Relaxed structures from a DFT study of a C vacancy near the interface of SiO2 on 4H-SiC(11-20)

They can include metastable forms and reference structures, such as a clean host or a free molecule. Learned potentials proposed many of the starting structures, and made any amorphous part.

A periodic cell (C79H4O57Si106, charge +2), relaxed in HSE06:
246
Lattice="10.6618 0 0 0 10.0772 0 0.455 0.5969 26.1351" pbc="T T T"
C 8.108 2.114 0.538
Si 2.793 0.162 0.608
C 2.831 2.075 0.591
C 6.418 9.52 0.611
Si 8.122 0.216 0.717
Si 4.579 5.186 0.719
C 4.553 7.075 0.667
Si 6.346 7.62 0.662
Si 1.025 2.638 0.756
Si 6.339 2.729 0.76
C 0.936 4.532 0.785
C 6.34 4.598 0.826
Si 9.923 5.354 0.788
C 10.053 7.222 0.75
C 1.079 9.513 0.756
Si 1.174 7.668 0.888
Si 5.459 0.155 2.144
Si 9.019 2.731 2.132
Si 0.121 0.18 2.211
Si 3.71 2.67 2.166
C 3.685 4.551 2.247
C 7.273 7.109 2.23
Si 3.715 7.701 2.236
Si 9.052 7.768 2.233
C 3.686 9.607 2.211
C 9.015 9.656 2.245
C 5.465 2.037 2.257
C 0.123 2.058 2.263
C 9.03 4.62 2.276
Si 1.911 5.159 2.283
Si 7.255 5.223 2.306
C 1.987 7.031 2.379
Si 2.751 0.21 3.648
C 2.797 2.058 3.747
C 8.133 2.09 3.725
C 6.343 9.608 3.724
Si 8.14 0.203 3.764
Si 0.996 2.685 3.794
Si 6.355 2.684 3.767
C 1.02 4.564 3.821
C 6.35 4.573 3.818
Si 4.582 5.177 3.776
Si 9.908 5.213 3.807
C 4.619 7.109 3.773
C 9.921 7.116 3.789
Si 1.035 7.71 3.813
Si 6.398 7.722 3.766
C 1.038 9.604 3.783
Si 0.126 0.179 5.31
Si 5.557 0.199 5.278
C 0.124 2.061 5.326
C 5.455 2.054 5.315
Si 3.684 2.683 5.293
Si 9.009 2.699 5.294
C 3.689 4.571 5.32
C 9.02 4.583 5.333
Si 1.908 5.184 5.342
Si 7.247 5.206 5.339
C 7.258 7.104 5.312
Si 3.708 7.553 5.31
Si 9.032 7.731 5.32
C 9.014 9.625 5.302
C 1.923 7.113 5.351
Si 8.136 0.181 6.842
C 2.796 2.062 6.829
C 8.122 2.069 6.835
C 4.592 7.111 6.848
Si 6.377 7.719 6.847
C 1.025 9.609 6.837
C 6.332 9.609 6.827
Si 0.998 2.694 6.865
Si 6.352 2.69 6.872
C 1.025 4.579 6.872
C 6.354 4.577 6.865
Si 4.584 5.186 6.866
Si 9.906 5.21 6.868
C 9.919 7.108 6.853
Si 1.027 7.718 6.888
Si 2.731 0.218 6.96
C 5.459 2.066 8.393
C 10.787 2.068 8.402
Si 3.691 2.693 8.397
Si 9.008 2.695 8.395
C 3.69 4.578 8.389
C 9.022 4.581 8.391
Si 1.913 5.206 8.418
Si 7.249 5.209 8.408
C 1.921 7.103 8.4
C 7.252 7.105 8.377
Si 3.689 7.714 8.394
Si 9.027 7.727 8.396
C 3.695 9.606 8.362
C 9.009 9.618 8.373
Si 5.468 10.256 8.391
Si 10.779 10.259 8.411
C 2.786 2.061 9.899
C 8.119 2.068 9.921
C 1.029 4.58 9.942
C 6.361 4.579 9.933
Si 4.588 5.205 9.941
Si 9.915 5.211 9.932
C 4.594 7.1 9.896
C 9.923 7.107 9.917
Si 1.029 7.729 9.945
Si 6.369 7.728 9.923
C 1.011 9.623 9.925
C 6.346 9.619 9.909
Si 2.78 10.252 9.939
Si 8.123 10.253 9.928
Si 1.01 2.695 9.962
Si 6.347 2.692 9.952
Si 3.67 2.685 11.445
C 7.281 7.108 11.438
Si 3.704 7.713 11.437
C 3.68 9.604 11.445
C 9.006 9.625 11.448
C 5.444 2.07 11.476
C 10.772 2.084 11.507
Si 9.002 2.696 11.471
C 3.696 4.566 11.459
C 9.034 4.583 11.453
Si 1.93 5.213 11.488
Si 7.258 5.211 11.474
C 1.93 7.107 11.457
Si 9.05 7.738 11.467
Si 5.444 10.257 11.46
Si 10.778 10.263 11.484
C 2.733 2.038 12.908
C 4.651 7.039 12.894
C 8.084 2.051 12.99
Si 6.331 2.692 13.043
C 1.081 4.625 13.047
C 6.378 4.574 13.015
Si 4.598 5.162 13.014
Si 9.951 5.236 12.975
C 9.955 7.118 12.997
Si 1.074 7.747 13.019
Si 6.384 7.743 12.958
C 0.998 9.624 13.002
C 6.303 9.633 12.98
Si 2.762 10.238 12.993
Si 8.081 10.232 12.99
Si 1.016 2.729 13.069
Si 3.569 2.6 14.438
Si 8.977 2.737 14.444
Si 3.859 7.687 14.398
C 9.035 4.616 14.472
Si 7.286 5.307 14.499
C 2.078 7.212 14.528
C 7.261 7.166 14.497
Si 9.02 7.706 14.529
C 3.713 9.529 14.48
C 8.986 9.562 14.461
Si 10.694 10.224 14.512
C 5.356 2.047 14.562
C 10.722 2.044 14.59
C 3.724 4.502 14.585
Si 1.995 5.333 14.602
Si 5.443 10.228 14.579
H 8.493 9.939 15.364
H 2.866 2.082 15.626
O 4.761 7.271 15.724
O 0.959 5.063 15.818
O 9.702 6.926 15.841
O 3.055 9.486 15.782
O 6.201 9.471 15.82
O 5.467 2.694 15.856
O 6.428 5.01 15.85
Si 10.017 5.319 15.914
O 0.56 9.465 15.851
O 8.456 2.344 15.959
O 0.333 2.444 15.972
Si 4.988 4.283 15.994
Si 6.293 7.827 15.976
Si 1.785 8.414 15.964
Si 9.687 2.812 16.939
O 9.6 4.43 17.209
O 1.667 7.621 17.349
O 4.356 4.602 17.426
O 6.935 7.499 17.426
O 9.697 2.076 18.336
Si 7.155 8.127 18.92
Si 4.542 4.274 18.99
Si 1.72 7.796 18.954
O 8.596 8.874 18.977
O 5.842 9.049 19.148
O 3.295 8.032 19.235
O 4.017 2.798 19.282
O 0.615 8.917 19.346
O 6.102 4.341 19.375
O 3.696 10.427 19.632
O 1.382 6.478 19.838
Si 9.316 2.12 19.902
O 3.712 5.303 19.888
Si 4.396 9.022 19.86
Si 9.825 9.215 19.995
O 7.767 2.471 20.126
O 7.192 7.088 20.149
Si 3.304 1.747 20.244
O 1.719 2.016 20.255
O 9.676 0.667 20.454
Si 6.88 3.705 20.641
O 10.164 3.204 20.74
Si 2.447 5.709 20.793
Si 0.988 2.993 21.306
O 7.74 4.871 21.334
O 1.725 4.42 21.428
O 9.724 8.421 21.394
O 4.593 8.653 21.422
Si 7.176 6.355 21.584
O 3.728 1.794 21.803
O 5.839 3.235 21.765
O 3.019 6.611 22.019
O 5.662 6.365 22.174
Si 4.408 7.365 22.373
Si 5.011 2.209 22.66
O 8.11 7.004 22.739
O 1.015 2.31 22.792
Si 8.991 8.35 22.814
O 5.899 0.924 23.015
O 7.999 9.571 23.17
Si 7.193 0.658 23.928
O 4.404 7.88 23.913
O 8.088 2.012 23.964
O 4.544 2.899 24.043
O 10.133 8.272 23.975
O 10.049 3.775 24.083
Si 0.864 3.129 24.163
O 2.222 4.021 24.376
O 7.593 4.547 24.463
Si 8.652 3.297 24.751
Si 3.647 3.665 25.112
Si 3.963 8.338 25.371
Si 10.307 8.97 25.402
O 6.489 10.476 25.405
Si 7.774 5.79 25.508
O 7.45 7.409 25.485
O 3.883 9.976 25.511
O 0.773 2.44 25.641
O 4.32 5.086 25.553
O 0.98 9.938 25.552
O 9.167 10.107 25.557
H 6.012 2.88 25.743
O 9.378 5.65 25.699
O 2.48 7.736 25.723
H 1.913 5.526 26.046

A periodic cell (C79H4O57Si106, charge +1, net moment 1 μB), relaxed in HSE06:
246
Lattice="10.6618 0 0 0 10.0772 0 0.455 0.5969 26.1351" pbc="T T T"
C 8.122 2.132 0.536
Si 2.816 0.176 0.607
C 2.843 2.097 0.588
C 6.443 9.538 0.605
Si 8.149 0.231 0.719
Si 4.587 5.211 0.731
C 4.564 7.098 0.678
Si 6.357 7.64 0.67
Si 1.038 2.652 0.766
Si 6.35 2.746 0.765
C 0.945 4.547 0.792
C 6.348 4.615 0.83
Si 9.932 5.37 0.798
C 10.063 7.238 0.754
C 1.103 9.527 0.759
Si 1.188 7.683 0.901
Si 5.478 0.169 2.13
Si 9.032 2.744 2.137
Si 0.165 0.188 2.232
Si 3.718 2.698 2.171
C 7.276 7.126 2.236
Si 9.06 7.785 2.243
C 3.707 9.631 2.176
C 9.049 9.672 2.243
C 0.135 2.067 2.263
C 5.474 2.055 2.253
C 3.697 4.582 2.255
C 9.035 4.635 2.28
Si 1.919 5.175 2.296
Si 7.259 5.243 2.314
Si 3.725 7.731 2.259
C 1.995 7.046 2.388
Si 2.873 0.238 3.69
C 2.806 2.096 3.728
C 8.139 2.102 3.718
C 6.374 9.627 3.695
Si 8.149 0.212 3.755
Si 1.01 2.692 3.793
Si 6.361 2.708 3.766
C 1.021 4.569 3.824
C 6.347 4.599 3.818
Si 4.573 5.221 3.804
Si 9.916 5.224 3.814
C 9.928 7.129 3.792
C 4.594 7.163 3.826
Si 1.05 7.725 3.833
Si 6.387 7.745 3.776
C 1.103 9.619 3.802
Si 5.476 0.225 5.195
Si 0.141 0.17 5.313
C 0.129 2.055 5.32
C 5.469 2.086 5.301
Si 3.689 2.686 5.287
Si 9.015 2.697 5.29
C 3.684 4.573 5.33
C 9.02 4.582 5.333
Si 7.245 5.212 5.342
C 7.254 7.109 5.315
Si 9.028 7.733 5.322
C 9.018 9.626 5.295
Si 1.906 5.185 5.351
C 1.898 7.087 5.368
Si 3.655 7.673 5.402
Si 8.108 0.173 6.821
C 2.806 1.994 6.804
C 8.121 2.061 6.829
Si 6.353 7.721 6.842
C 6.286 9.614 6.783
Si 1.014 2.658 6.859
Si 6.351 2.686 6.86
C 1.024 4.551 6.876
C 6.352 4.572 6.866
Si 4.577 5.181 6.871
Si 9.905 5.194 6.869
C 4.586 7.081 6.878
C 9.902 7.09 6.86
Si 1.005 7.702 6.892
C 0.993 9.589 6.856
Si 2.758 10.163 6.903
C 5.456 2.049 8.385
C 10.782 2.05 8.399
Si 3.679 2.652 8.374
Si 9.005 2.679 8.386
C 3.68 4.545 8.39
C 9.014 4.566 8.392
Si 1.908 5.184 8.414
Si 7.24 5.2 8.402
C 1.911 7.083 8.406
C 7.237 7.099 8.377
Si 3.687 7.695 8.409
Si 9.01 7.716 8.393
C 3.683 9.582 8.398
C 8.983 9.607 8.366
Si 5.449 10.236 8.371
Si 10.764 10.239 8.402
C 2.777 2.039 9.896
C 8.111 2.051 9.918
Si 6.338 2.674 9.939
C 1.019 4.561 9.944
C 6.353 4.562 9.931
Si 4.577 5.18 9.936
Si 9.907 5.195 9.927
C 4.584 7.073 9.912
C 9.91 7.091 9.918
Si 1.018 7.712 9.942
Si 6.355 7.712 9.919
C 0.994 9.605 9.928
C 6.331 9.603 9.904
Si 2.77 10.229 9.934
Si 8.107 10.235 9.918
Si 1.003 2.675 9.953
Si 3.658 2.664 11.435
C 7.27 7.091 11.439
Si 3.693 7.695 11.44
C 8.993 9.609 11.445
C 5.434 2.052 11.472
C 10.762 2.066 11.506
Si 8.992 2.678 11.463
C 3.685 4.545 11.461
C 9.024 4.566 11.452
Si 1.92 5.194 11.483
Si 7.248 5.194 11.467
C 1.919 7.088 11.461
Si 9.039 7.722 11.461
C 3.665 9.586 11.454
Si 5.429 10.238 11.45
Si 10.766 10.245 11.477
C 2.722 2.02 12.906
C 4.64 7.021 12.901
C 8.073 2.035 12.988
Si 6.319 2.674 13.034
C 1.07 4.608 13.047
C 6.368 4.557 13.013
Si 4.588 5.144 13.009
Si 9.94 5.219 12.969
C 9.944 7.101 12.997
Si 1.063 7.731 13.016
Si 6.373 7.727 12.954
C 0.986 9.607 13.003
C 6.291 9.617 12.976
Si 2.751 10.219 12.992
Si 8.07 10.215 12.982
Si 1.005 2.711 13.062
Si 3.558 2.583 14.431
Si 8.966 2.72 14.439
Si 3.85 7.672 14.4
C 9.025 4.6 14.471
Si 7.275 5.291 14.493
C 2.067 7.197 14.53
C 7.251 7.151 14.496
Si 9.01 7.69 14.522
C 3.702 9.514 14.483
C 8.975 9.546 14.458
Si 10.683 10.207 14.507
C 5.345 2.031 14.557
C 10.711 2.028 14.587
C 3.713 4.485 14.585
Si 1.983 5.317 14.598
Si 5.432 10.212 14.571
H 8.48 9.923 15.36
H 2.861 2.067 15.624
O 4.752 7.26 15.731
O 0.949 5.05 15.818
O 6.42 4.996 15.849
O 9.691 6.912 15.84
O 3.046 9.471 15.788
O 6.192 9.459 15.817
O 5.462 2.679 15.852
Si 10.006 5.306 15.907
O 0.549 9.452 15.851
O 8.448 2.33 15.958
O 0.325 2.429 15.969
Si 4.979 4.267 15.987
Si 6.286 7.816 15.972
Si 1.774 8.401 15.961
Si 9.68 2.801 16.933
O 9.591 4.418 17.206
O 4.353 4.59 17.422
O 6.933 7.497 17.426
O 1.659 7.615 17.352
O 9.694 2.071 18.335
Si 7.158 8.128 18.917
Si 4.547 4.288 18.99
Si 1.719 7.809 18.953
O 8.598 8.878 18.977
O 5.847 9.051 19.149
O 3.292 8.059 19.23
O 4.01 2.823 19.307
O 0.615 8.931 19.341
O 6.108 4.351 19.37
O 3.726 10.448 19.639
O 1.388 6.496 19.847
Si 9.319 2.128 19.902
O 3.726 5.336 19.874
Si 4.402 9.032 19.865
Si 9.826 9.223 19.997
O 7.773 2.487 20.128
O 7.198 7.092 20.148
Si 3.314 1.757 20.264
O 1.725 2.003 20.27
O 9.671 0.674 20.457
Si 6.883 3.72 20.642
O 10.176 3.211 20.731
Si 2.46 5.721 20.791
Si 0.997 2.998 21.31
O 7.746 4.885 21.333
O 1.745 4.42 21.406
O 9.736 8.428 21.394
O 4.594 8.657 21.424
Si 7.185 6.369 21.59
O 3.737 1.801 21.821
O 5.834 3.254 21.756
O 3.029 6.614 22.023
O 5.671 6.378 22.175
Si 4.415 7.374 22.386
Si 5.023 2.229 22.673
O 8.12 7.024 22.736
O 1.02 2.33 22.797
Si 9.005 8.369 22.819
O 5.925 0.951 23.012
O 8.016 9.596 23.154
Si 7.22 0.683 23.931
O 4.41 7.887 23.921
O 8.111 2.039 23.956
O 4.558 2.93 24.045
O 10.147 8.291 23.977
O 10.063 3.801 24.081
Si 0.877 3.155 24.171
O 2.238 4.043 24.365
O 7.609 4.57 24.463
Si 8.668 3.321 24.76
Si 3.658 3.689 25.123
Si 3.972 8.357 25.383
Si 10.321 8.988 25.412
O 6.513 10.491 25.397
Si 7.783 5.808 25.52
O 7.459 7.426 25.487
O 3.889 9.996 25.486
O 9.18 10.128 25.544
O 0.785 2.464 25.641
O 4.33 5.111 25.558
O 0.988 9.96 25.558
H 6.031 2.901 25.739
O 9.388 5.667 25.704
O 2.489 7.752 25.729
H 1.923 5.543 26.055

A periodic cell (C79H4O57Si106), relaxed in HSE06:
246
Lattice="10.6618 0 0 0 10.0772 0 0.455 0.5969 26.1351" pbc="T T T"
C 8.14 2.151 0.533
Si 2.841 0.191 0.604
C 2.857 2.12 0.583
C 6.472 9.557 0.597
Si 8.179 0.246 0.722
Si 4.598 5.237 0.743
C 4.577 7.122 0.688
Si 6.371 7.66 0.678
Si 1.054 2.667 0.777
Si 6.364 2.765 0.768
C 0.956 4.562 0.798
C 6.359 4.633 0.833
Si 9.944 5.385 0.808
C 10.076 7.254 0.759
C 1.13 9.54 0.764
Si 1.204 7.698 0.915
Si 5.502 0.184 2.112
Si 9.048 2.756 2.143
C 3.732 9.657 2.144
C 5.487 2.073 2.246
Si 3.73 2.726 2.175
C 7.282 7.144 2.242
C 9.085 9.688 2.242
Si 0.212 0.194 2.256
C 0.149 2.075 2.264
C 3.71 4.613 2.262
C 9.043 4.65 2.284
Si 1.929 5.192 2.308
Si 7.265 5.264 2.323
Si 3.735 7.764 2.282
Si 9.071 7.802 2.253
C 2.006 7.061 2.399
Si 8.161 0.221 3.747
Si 3.016 0.268 3.733
C 2.819 2.129 3.71
C 8.148 2.115 3.711
C 6.405 9.649 3.666
Si 1.028 2.695 3.793
Si 6.368 2.732 3.766
C 1.024 4.573 3.828
C 6.346 4.625 3.817
Si 9.925 5.233 3.821
Si 4.567 5.265 3.829
C 9.937 7.14 3.798
Si 6.377 7.773 3.787
C 1.17 9.632 3.826
C 4.573 7.222 3.876
Si 1.07 7.737 3.855
Si 5.38 0.253 5.094
Si 0.159 0.16 5.319
C 0.134 2.048 5.315
C 5.483 2.114 5.286
Si 3.696 2.688 5.28
Si 9.023 2.693 5.287
C 3.68 4.577 5.339
C 9.02 4.58 5.333
Si 7.244 5.219 5.345
C 7.25 7.115 5.318
Si 9.023 7.734 5.325
C 9.023 9.626 5.289
Si 1.905 5.183 5.36
C 1.876 7.062 5.389
Si 3.591 7.787 5.511
C 6.238 9.615 6.74
Si 8.076 0.163 6.8
C 2.819 1.928 6.777
C 8.119 2.053 6.823
Si 6.349 2.678 6.846
Si 6.326 7.722 6.837
Si 2.784 10.007 6.849
Si 1.032 2.621 6.853
C 1.023 4.522 6.881
C 6.349 4.564 6.867
Si 4.57 5.175 6.877
Si 9.903 5.176 6.871
C 4.576 7.054 6.907
C 9.882 7.071 6.869
Si 0.981 7.684 6.899
C 0.965 9.566 6.878
C 5.452 2.03 8.377
C 10.776 2.03 8.398
Si 3.669 2.61 8.351
Si 9.001 2.661 8.378
C 3.671 4.512 8.39
C 9.005 4.549 8.394
Si 1.903 5.162 8.412
Si 7.23 5.191 8.396
C 1.901 7.062 8.415
C 7.221 7.09 8.378
Si 3.683 7.673 8.428
Si 8.991 7.705 8.391
C 3.669 9.556 8.431
C 8.956 9.594 8.36
Si 5.427 10.215 8.351
Si 10.747 10.218 8.396
C 2.767 2.016 9.892
C 8.102 2.034 9.915
Si 0.995 2.653 9.946
Si 6.327 2.654 9.927
C 1.009 4.541 9.947
C 6.345 4.543 9.93
Si 4.566 5.152 9.932
Si 9.898 5.178 9.923
C 4.573 7.044 9.932
C 9.896 7.074 9.92
Si 1.006 7.693 9.941
Si 6.34 7.696 9.916
C 0.977 9.585 9.933
C 6.315 9.586 9.899
Si 2.757 10.205 9.932
Si 8.089 10.216 9.909
Si 3.646 2.643 11.426
C 7.259 7.074 11.441
Si 3.68 7.676 11.445
C 8.978 9.591 11.444
Si 5.413 10.219 11.441
C 5.423 2.034 11.468
C 10.751 2.047 11.506
Si 8.981 2.66 11.456
C 3.674 4.523 11.464
C 9.014 4.548 11.453
Si 1.909 5.175 11.48
Si 7.237 5.176 11.462
C 1.906 7.069 11.467
Si 9.027 7.705 11.457
C 3.65 9.567 11.465
Si 10.753 10.225 11.473
C 2.711 2.001 12.905
C 4.628 7.002 12.91
C 8.061 2.017 12.987
Si 6.307 2.656 13.027
C 6.357 4.539 13.014
C 1.059 4.59 13.049
Si 4.576 5.125 13.005
Si 9.929 5.201 12.965
C 9.933 7.083 12.998
Si 1.052 7.713 13.014
Si 6.361 7.709 12.951
C 0.973 9.589 13.006
C 6.279 9.6 12.974
Si 2.74 10.2 12.992
Si 8.058 10.197 12.976
Si 0.994 2.692 13.057
Si 3.546 2.566 14.426
Si 8.954 2.702 14.435
Si 3.84 7.655 14.405
C 9.014 4.583 14.47
Si 7.264 5.274 14.489
C 7.24 7.134 14.497
C 2.056 7.18 14.535
Si 8.999 7.674 14.518
C 3.69 9.497 14.487
C 8.962 9.529 14.456
Si 10.671 10.189 14.504
C 5.334 2.015 14.554
C 10.699 2.01 14.585
C 3.702 4.467 14.586
Si 1.971 5.299 14.595
Si 5.42 10.196 14.565
H 8.467 9.906 15.358
H 2.855 2.051 15.623
O 4.743 7.248 15.741
O 5.456 2.664 15.849
O 0.939 5.036 15.82
O 6.411 4.981 15.849
O 9.679 6.897 15.841
O 6.182 9.447 15.816
O 3.036 9.455 15.795
Si 9.995 5.291 15.902
O 0.537 9.438 15.853
O 8.439 2.314 15.96
O 0.316 2.414 15.968
Si 4.971 4.25 15.981
Si 6.279 7.804 15.97
Si 1.763 8.387 15.959
Si 9.673 2.789 16.929
O 9.581 4.406 17.205
O 4.351 4.576 17.421
O 6.932 7.493 17.427
O 1.651 7.608 17.358
O 9.692 2.065 18.335
Si 7.163 8.127 18.915
Si 4.552 4.301 18.99
Si 1.719 7.821 18.954
O 8.602 8.88 18.977
O 3.289 8.087 19.227
O 5.854 9.05 19.151
O 4.001 2.849 19.335
O 0.616 8.944 19.338
O 6.116 4.359 19.363
O 3.76 10.47 19.643
Si 9.324 2.134 19.903
O 3.742 5.37 19.861
O 1.396 6.511 19.856
Si 4.411 9.042 19.869
Si 9.828 9.229 20
O 7.78 2.502 20.132
O 7.206 7.094 20.147
Si 3.325 1.764 20.285
O 1.732 1.986 20.287
O 9.666 0.679 20.461
Si 6.887 3.734 20.642
O 10.191 3.216 20.723
Si 2.475 5.732 20.788
Si 1.008 2.999 21.313
O 7.752 4.896 21.335
O 1.768 4.419 21.382
O 9.752 8.432 21.395
O 4.595 8.662 21.427
Si 7.194 6.381 21.596
O 5.826 3.272 21.745
O 3.749 1.801 21.839
O 3.04 6.618 22.026
O 5.68 6.39 22.177
Si 4.422 7.383 22.399
Si 5.036 2.247 22.685
O 8.13 7.044 22.734
O 1.029 2.349 22.803
Si 9.021 8.386 22.826
O 5.955 0.979 23.007
O 8.038 9.621 23.138
Si 7.25 0.707 23.932
O 8.137 2.067 23.947
O 4.417 7.896 23.928
O 4.574 2.959 24.046
O 10.162 8.309 23.98
O 10.081 3.827 24.077
Si 0.893 3.18 24.178
O 2.257 4.066 24.355
O 7.628 4.594 24.463
Si 8.688 3.345 24.769
Si 3.671 3.713 25.133
Si 3.984 8.377 25.396
Si 10.338 9.005 25.422
O 6.541 10.505 25.387
Si 7.795 5.826 25.531
O 7.471 7.445 25.487
O 3.897 10.016 25.462
O 9.196 10.149 25.531
O 0.801 2.487 25.642
O 4.344 5.136 25.561
O 0.999 9.981 25.567
H 6.054 2.925 25.734
O 9.402 5.684 25.709
O 2.501 7.768 25.735
H 1.934 5.561 26.063

A periodic cell (C79H4O57Si106, charge -1, net moment 1 μB), relaxed in HSE06:
246
Lattice="10.6618 0 0 0 10.0772 0 0.455 0.5969 26.1351" pbc="T T T"
C 8.138 2.127 0.541
Si 2.843 0.159 0.631
C 2.853 2.088 0.592
C 6.47 9.53 0.604
Si 8.177 0.219 0.734
Si 4.598 5.207 0.746
C 4.582 7.093 0.675
Si 6.377 7.631 0.68
Si 1.054 2.643 0.792
Si 6.359 2.735 0.784
C 0.959 4.539 0.802
C 6.361 4.604 0.838
Si 9.948 5.36 0.817
C 10.082 7.229 0.759
C 1.129 9.518 0.774
Si 1.21 7.676 0.922
Si 5.492 0.149 2.129
Si 3.721 2.691 2.191
Si 9.047 2.732 2.158
C 7.3 7.112 2.233
C 3.726 9.628 2.168
C 9.087 9.667 2.248
Si 0.218 0.174 2.275
C 5.482 2.041 2.253
C 0.147 2.057 2.275
C 3.708 4.571 2.253
C 9.049 4.626 2.29
Si 1.935 5.17 2.316
Si 7.27 5.232 2.332
Si 3.749 7.731 2.281
Si 9.08 7.781 2.257
C 2.013 7.04 2.399
C 2.809 2.115 3.724
C 8.144 2.089 3.72
C 6.398 9.614 3.671
Si 3.048 0.245 3.817
Si 8.147 0.196 3.756
Si 1.032 2.686 3.805
Si 6.356 2.685 3.787
C 1.029 4.567 3.835
C 6.357 4.578 3.822
Si 4.584 5.221 3.809
Si 9.931 5.224 3.827
C 4.617 7.119 3.813
C 9.947 7.129 3.801
Si 6.385 7.74 3.772
C 1.171 9.622 3.837
Si 1.086 7.734 3.862
Si 5.273 0.161 5.088
Si 0.16 0.161 5.327
C 0.133 2.052 5.328
C 5.456 2.065 5.299
Si 3.684 2.688 5.297
Si 9.021 2.686 5.292
C 3.688 4.574 5.334
C 9.021 4.576 5.337
Si 7.243 5.205 5.345
C 7.255 7.103 5.316
Si 9.026 7.733 5.324
C 9.019 9.622 5.295
Si 1.922 5.202 5.36
C 1.924 7.085 5.383
Si 3.697 7.801 5.421
Si 8.06 0.162 6.798
C 2.787 2.023 6.827
C 8.111 2.053 6.826
Si 6.332 2.665 6.838
Si 6.327 7.726 6.833
C 6.233 9.611 6.751
Si 2.779 10.129 6.813
Si 1.021 2.662 6.867
C 1.017 4.556 6.882
C 6.348 4.556 6.867
Si 4.573 5.185 6.87
Si 9.906 5.197 6.867
C 4.587 7.053 6.895
C 9.899 7.09 6.865
Si 1.01 7.714 6.882
C 0.965 9.593 6.887
Si 5.414 10.226 8.342
C 5.439 2.044 8.383
C 10.764 2.05 8.406
Si 3.656 2.652 8.363
Si 8.992 2.673 8.375
C 3.673 4.544 8.4
C 9.003 4.563 8.392
Si 1.905 5.189 8.407
Si 7.228 5.198 8.389
C 1.905 7.085 8.413
C 7.229 7.096 8.376
Si 3.683 7.706 8.394
Si 8.997 7.72 8.382
C 3.656 9.588 8.415
C 8.951 9.607 8.364
Si 10.743 10.235 8.39
C 2.761 2.038 9.903
C 8.094 2.05 9.918
Si 0.991 2.672 9.943
Si 6.319 2.67 9.921
C 1.008 4.561 9.947
C 6.341 4.56 9.931
Si 4.565 5.184 9.924
Si 9.897 5.195 9.916
C 4.572 7.075 9.919
C 9.899 7.091 9.918
Si 1.009 7.715 9.93
Si 6.341 7.714 9.905
C 0.973 9.606 9.935
C 6.31 9.603 9.9
Si 2.756 10.225 9.916
Si 8.082 10.232 9.902
Si 3.642 2.663 11.424
C 7.258 7.091 11.438
Si 3.68 7.699 11.431
Si 9.026 7.723 11.448
C 8.976 9.609 11.444
Si 5.409 10.236 11.435
C 5.418 2.052 11.471
C 10.746 2.066 11.509
Si 8.977 2.677 11.451
C 3.673 4.545 11.463
C 9.012 4.565 11.451
Si 1.908 5.195 11.473
Si 7.235 5.194 11.454
C 1.906 7.089 11.463
C 3.645 9.588 11.464
Si 10.751 10.244 11.467
C 2.707 2.021 12.909
C 4.628 7.021 12.903
Si 6.36 7.727 12.941
C 8.057 2.034 12.988
Si 6.303 2.673 13.021
C 1.058 4.609 13.048
C 6.355 4.557 13.012
Si 4.575 5.145 12.998
Si 9.927 5.218 12.958
C 9.932 7.101 12.995
Si 1.051 7.732 13.005
C 0.971 9.608 13.006
C 6.277 9.617 12.973
Si 2.738 10.218 12.986
Si 8.056 10.214 12.97
Si 0.99 2.71 13.053
Si 3.544 2.584 14.424
Si 8.951 2.72 14.431
Si 3.839 7.674 14.395
C 9.012 4.601 14.468
Si 7.261 5.292 14.483
C 2.055 7.198 14.53
C 7.238 7.152 14.493
Si 8.998 7.691 14.511
C 3.688 9.515 14.485
C 8.96 9.547 14.455
Si 10.669 10.206 14.5
C 5.331 2.032 14.552
C 10.696 2.028 14.585
C 3.701 4.487 14.585
Si 1.969 5.317 14.588
Si 5.419 10.213 14.559
H 8.464 9.923 15.356
H 2.86 2.075 15.629
O 4.74 7.267 15.736
O 5.46 2.682 15.847
O 6.409 5.003 15.849
O 0.937 5.055 15.818
O 9.675 6.915 15.839
O 3.034 9.472 15.795
O 6.178 9.465 15.816
Si 9.993 5.309 15.895
O 0.535 9.455 15.853
O 8.437 2.335 15.961
O 0.315 2.43 15.971
Si 4.971 4.267 15.974
Si 6.277 7.821 15.96
Si 1.762 8.403 15.95
Si 9.671 2.81 16.926
O 9.583 4.426 17.204
O 1.652 7.619 17.349
O 4.354 4.581 17.422
O 6.928 7.509 17.422
O 9.688 2.087 18.335
Si 1.725 7.813 18.945
Si 7.162 8.129 18.912
Si 4.554 4.288 18.986
O 8.606 8.877 18.982
O 3.298 8.069 19.22
O 5.857 9.057 19.158
O 4.006 2.831 19.323
O 0.623 8.935 19.341
O 6.117 4.342 19.365
O 3.737 10.455 19.631
O 1.401 6.499 19.841
Si 9.327 2.135 19.904
O 3.742 5.349 19.865
Si 4.408 9.037 19.866
Si 9.834 9.223 20.002
O 7.781 2.491 20.142
O 7.204 7.085 20.134
Si 3.325 1.755 20.28
O 1.735 1.992 20.288
O 9.679 0.678 20.449
O 10.192 3.213 20.731
Si 6.883 3.722 20.65
Si 2.475 5.725 20.786
Si 1.008 2.995 21.325
O 7.747 4.891 21.331
O 1.762 4.419 21.387
O 9.761 8.434 21.398
O 4.588 8.662 21.424
Si 7.192 6.378 21.589
O 3.76 1.781 21.829
O 5.823 3.262 21.752
O 3.038 6.619 22.015
O 5.676 6.392 22.163
Si 4.418 7.383 22.399
Si 5.04 2.227 22.692
O 8.135 7.039 22.717
O 1.034 2.337 22.807
Si 9.027 8.378 22.832
O 5.964 0.963 23.005
O 8.041 9.611 23.132
Si 7.255 0.69 23.944
O 4.41 7.892 23.922
O 8.138 2.05 23.951
O 4.566 2.929 24.049
O 10.166 8.295 23.983
O 10.08 3.801 24.078
Si 0.893 3.161 24.192
O 2.261 4.039 24.357
O 7.633 4.574 24.464
Si 8.689 3.324 24.787
Si 3.671 3.681 25.15
Si 3.986 8.36 25.403
Si 10.339 8.986 25.434
O 6.541 10.478 25.388
Si 7.797 5.799 25.544
O 7.476 7.416 25.482
O 3.897 9.997 25.473
O 9.189 10.125 25.533
O 4.351 5.106 25.556
O 0.994 9.968 25.574
O 0.796 2.468 25.651
H 6.057 2.901 25.741
O 9.405 5.655 25.715
O 2.501 7.751 25.731
H 1.94 5.537 26.069
